Crystal record: Rb2LuInI6 (Fm-3m)

Rb2LuInI6 was derived from Fr2YInI6 (Fm-3m; itself a constructed crystal) by replacing Y by Lu, then replacing Fr by Rb.

Method
r2SCAN: meta-GGA DFT (our DFT code), gave the structure
HSE06: hybrid DFT (VASP), at the r2SCAN geometry
PBEsol: plane-wave DFT (our DFT code), relaxed for itself

Computing times, on virtual CPUs of a shared AMD EPYC server
Method | k-points | One run
r2SCAN (our DFT code) | 3×3×3 | 30 s on 1 CPU
PBEsol (our DFT code) | 3×3×3 | 22 s on 1 CPU
r2SCAN+D4 (our DFT code) | 3×3×3 | 18 s on 1 CPU
HSE06 (VASP) | 2×2×2 | not given
One run is the wall time to compute the 10-atom cell from scratch, at fixed geometry with those k-points, plus any analysis of its bands, orbitals and charges, which differs between methods.

Spin-orbit coupling is left out of the properties listed below, though the crystal holds I. The formation energy's elemental references include the I2 molecule.

Structure
The crystal is cubic (Fm-3m). Its primitive cell in extended XYZ format, in Å:
10
Lattice="0 6.2569 6.2569 6.2569 0 6.2569 6.2569 6.2569 0" pbc="T T T"
Lu 0 0 0
In 6.257 6.257 6.257
I 2.963 6.257 6.257
I 9.551 6.257 6.257
I 6.257 2.963 6.257
I 6.257 9.551 6.257
I 6.257 6.257 2.963
I 6.257 6.257 9.551
Rb 3.128 3.128 3.128
Rb 9.385 9.385 9.385

Properties
Property | r2SCAN | HSE06 | PBEsol
Band gap (eV) | 2.77 | 3.14 | 2.20
Formation energy (eV/atom) | −1.520 | n/a | −1.354
Volume per atom (Å³) | 48.99 | n/a | 46.79
Harmonic-mean electron mass (m_e) | 0.357 | n/a | 0.314
Harmonic-mean hole mass (m_e) | 0.50 | n/a | 0.45

In r2SCAN the gap is direct; the valence edge is mainly I p and In s; the conduction edge is mainly In p and Lu d. HLE16 in the program VASP disagrees on the harmonic-mean electron mass, giving 0.538 m_e.

Stability
At 0 K, r2SCAN finds it unstable, with imaginary vibration at the zone centre (down to 29i cm⁻¹).